Relaxed structures from a DFT study of these cases:
- Rh (Fm-3m)
- pseudomorphic Rh on V(110)

They can include metastable forms and reference structures, such as a clean host or a free molecule. Learned potentials proposed many of the starting structures, and made any amorphous part.

Whole layers (RhV8, net moment 1.2 μB), relaxed in r2SCAN+rVV10 with the first 2 atoms held:
9
Lattice="2.5766 0 0 1.7177 2.4292 0 0 0 36.7" pbc="T T F"
V 0 0 2
V 0.859 1.215 4.104
V 1.718 2.429 6.198
V 3.434 1.215 8.3
V 2.572 0 10.406
V 0.86 1.21 12.521
V 1.731 2.418 14.601
V 0.883 1.198 16.694
Rh 2.132 2.138 18.674

Whole layers (RhV8, net moment 1.2 μB), relaxed in r2SCAN+rVV10 with the first 2 atoms held:
9
Lattice="2.5766 0 0 1.7177 2.4292 0 0 0 36.7" pbc="T T F"
V 0 0 2
V 0.859 1.215 4.104
V 2.577 0.001 6.198
V 0.862 1.215 8.301
V 1.724 2.429 10.407
V 3.437 1.219 12.522
V 2.567 0.012 14.602
V 3.416 1.233 16.695
Rh 2.168 0.293 18.675

Whole layers (RhV8), relaxed in PBEsol with the first 2 atoms held:
9
Lattice="2.5623 0 0 1.7082 2.4158 0 0 0 36.4963" pbc="T T F"
V 0 0 1.989
V 0.854 1.208 4.081
V 1.71 2.413 6.152
V 0.856 1.204 8.244
V 1.71 2.411 10.333
V 0.862 1.197 12.44
V 1.723 2.4 14.508
V 0.871 1.191 16.598
Rh 2.123 2.119 18.579

Whole layers (RhV8), relaxed in rev-vdW-DF2 with the first 2 atoms held:
9
Lattice="2.5773 0 0 1.7182 2.4299 0 0 0 36.7099" pbc="T T F"
V 0 0 2.001
V 0.859 1.215 4.105
V 1.72 2.428 6.188
V 0.861 1.213 8.291
V 1.719 2.426 10.393
V 0.868 1.206 12.511
V 1.736 2.414 14.591
V 0.881 1.198 16.692
Rh 2.142 2.13 18.689

Whole layers (RhV8), relaxed in RPBE with the first 2 atoms held:
9
Lattice="2.6165 0 0 1.7443 2.4669 0 0 0 37.2685" pbc="T T F"
V 0 0 2.031
V 0.872 1.233 4.167
V 1.745 2.466 6.281
V 3.488 1.233 8.418
V 2.614 0.001 10.554
V 0.875 1.23 12.701
V 1.755 2.458 14.816
V 0.89 1.221 16.942
Rh 2.168 2.167 18.951

Whole layers (Rh2V8, net moment 2.2 μB), relaxed in r2SCAN+rVV10 with the first 2 atoms held:
10
Lattice="2.5766 0 0 1.7177 2.4292 0 0 0 36.7" pbc="T T F"
V 0 0 2
V 0.859 1.215 4.104
V 1.717 2.428 6.199
V 0.859 1.211 8.299
V 1.719 2.421 10.408
V 0.859 1.204 12.522
V 4.286 2.423 14.608
V 3.413 1.218 16.662
Rh 2.455 0.073 18.689
Rh 1.246 0.926 20.876

Whole layers (Rh2V8, net moment 2.2 μB), relaxed in r2SCAN+rVV10 with the first 2 atoms held:
10
Lattice="2.5766 0 0 1.7177 2.4292 0 0 0 36.7" pbc="T T F"
V 0 0 2
V 0.859 1.215 4.104
V 4.294 2.429 6.199
V 3.432 1.214 8.299
V 2.57 0 10.408
V 3.428 1.214 12.522
V 1.718 2.421 14.607
V 0.873 1.196 16.661
Rh 1.831 2.34 18.688
Rh 3.04 1.487 20.875

Whole layers (Rh2V8), relaxed in PBEsol with the first 2 atoms held:
10
Lattice="2.5623 0 0 1.7082 2.4158 0 0 0 36.4963" pbc="T T F"
V 0 0 1.989
V 0.854 1.208 4.081
V 0.004 0.004 6.152
V 0.866 1.219 8.244
V 0.018 0.018 10.335
V 0.876 1.23 12.441
V 2.577 0.03 14.514
V 3.42 1.247 16.566
Rh 2.469 0.108 18.595
Rh 1.286 0.946 20.762

Whole layers (Rh2V8), relaxed in rev-vdW-DF2 with the first 2 atoms held:
10
Lattice="2.5773 0 0 1.7182 2.4299 0 0 0 36.7099" pbc="T T F"
V 0 0 2
V 0.859 1.215 4.105
V 0.001 0.001 6.189
V 0.863 1.216 8.291
V 0.006 0.003 10.394
V 0.867 1.22 12.512
V 2.578 0.013 14.597
V 3.428 1.236 16.658
Rh 2.474 0.088 18.7
Rh 1.288 0.928 20.895

Whole layers (Rh2V8), relaxed in RPBE with the first 2 atoms held:
10
Lattice="2.6165 0 0 1.7443 2.4669 0 0 0 37.2685" pbc="T T F"
V 0 0 2.031
V 0.872 1.233 4.167
V 0.001 0.002 6.281
V 0.876 1.237 8.418
V 0.006 0.006 10.556
V 0.881 1.242 12.704
V 2.618 0.016 14.822
V 3.48 1.259 16.911
Rh 2.512 0.093 18.966
Rh 1.312 0.944 21.178

Whole layers (Rh3V8, net moment 0.2 μB), relaxed in r2SCAN+rVV10 with the first 2 atoms held:
11
Lattice="2.5766 0 0 1.7177 2.4292 0 0 0 36.7" pbc="T T F"
V 0 0 2
V 0.859 1.215 4.104
V 4.292 2.427 6.199
V 0.854 1.207 8.298
V 1.711 2.413 10.409
V 0.847 1.192 12.517
V 4.264 2.412 14.609
V 3.37 1.218 16.666
Rh 2.398 0.082 18.695
Rh 1.189 0.936 20.892
Rh 2.506 1.825 23.032

Whole layers (Rh3V8, net moment 2.4 μB), relaxed in r2SCAN+rVV10 with the first 2 atoms held:
11
Lattice="2.5766 0 0 1.7177 2.4292 0 0 0 36.7" pbc="T T F"
V 0 0 2
V 0.859 1.215 4.104
V 2.576 0.001 6.199
V 3.435 1.215 8.298
V 0.002 0 10.409
V 0.861 1.216 12.52
V 2.566 0.011 14.609
V 3.397 1.247 16.667
Rh 2.432 0.107 18.696
Rh 1.227 0.96 20.891
Rh 2.496 0.062 23.026

Whole layers (Rh3V8), relaxed in PBEsol with the first 2 atoms held:
11
Lattice="2.5623 0 0 1.7082 2.4158 0 0 0 36.4963" pbc="T T F"
V 0 0 1.989
V 0.854 1.208 4.081
V 0.003 0.004 6.153
V 0.863 1.219 8.243
V 0.016 0.018 10.336
V 0.874 1.233 12.44
V 2.576 0.036 14.517
V 3.403 1.265 16.571
Rh 2.445 0.132 18.61
Rh 1.239 0.986 20.794
Rh 2.508 0.089 22.908

Whole layers (Rh3V8), relaxed in rev-vdW-DF2 with the first 2 atoms held:
11
Lattice="2.5773 0 0 1.7182 2.4299 0 0 0 36.7099" pbc="T T F"
V 0 0 2
V 0.859 1.215 4.105
V 2.577 0.001 6.189
V 3.436 1.216 8.289
V 0.003 0 10.393
V 0.86 1.217 12.509
V 2.567 0.009 14.598
V 3.399 1.243 16.663
Rh 2.433 0.103 18.716
Rh 1.222 0.959 20.926
Rh 2.498 0.059 23.065

Whole layers (Rh3V8), relaxed in RPBE with the first 2 atoms held:
11
Lattice="2.6165 0 0 1.7443 2.4669 0 0 0 37.2685" pbc="T T F"
V 0 0 2.031
V 0.872 1.233 4.167
V 2.616 0 6.281
V 3.488 1.233 8.416
V 1.746 2.464 10.556
V 0.873 1.23 12.701
V 2.608 0.003 14.824
V 3.451 1.257 16.915
Rh 2.48 0.094 18.979
Rh 1.254 0.961 21.211
Rh 2.551 0.045 23.361

Whole layers (RhV8, net moment 1.5 μB), relaxed in r2SCAN+rVV10 with the first 2 atoms held:
9
Lattice="2.5766 0 0 1.7177 2.4292 0 0 0 36.7" pbc="T T F"
V 0 0 2
V 0.859 1.215 4.104
V 1.719 2.429 6.198
V 0.861 1.213 8.304
V 1.722 2.425 10.412
V 0.864 1.21 12.515
V 1.722 2.426 14.552
Rh 0.864 1.21 16.649
V 1.724 2.424 18.702

Whole layers (RhV8), relaxed in PBEsol with the first 2 atoms held:
9
Lattice="2.5623 0 0 1.7082 2.4158 0 0 0 36.4963" pbc="T T F"
V 0 0 1.989
V 0.854 1.208 4.081
V 1.709 2.415 6.151
V 0.855 1.206 8.247
V 1.709 2.413 10.338
V 0.855 1.204 12.431
V 1.71 2.412 14.463
Rh 0.858 1.202 16.561
V 1.713 2.409 18.615

Whole layers (RhV8), relaxed in rev-vdW-DF2 with the first 2 atoms held:
9
Lattice="2.5773 0 0 1.7182 2.4299 0 0 0 36.7099" pbc="T T F"
V 0 0 2.001
V 0.859 1.215 4.105
V 0 0 6.188
V 0.86 1.214 8.296
V 1.719 2.429 10.399
V 0.861 1.213 12.504
V 1.72 2.428 14.548
Rh 0.863 1.212 16.662
V 1.723 2.426 18.736

Whole layers (RhV8), relaxed in RPBE with the first 2 atoms held:
9
Lattice="2.6165 0 0 1.7443 2.4669 0 0 0 37.2685" pbc="T T F"
V 0 0 2.031
V 0.872 1.233 4.167
V 2.613 0 6.28
V 3.482 1.233 8.421
V 4.35 2.466 10.558
V 3.476 1.233 12.694
V 4.346 2.466 14.764
Rh 3.472 1.235 16.899
V 2.597 0.002 18.98
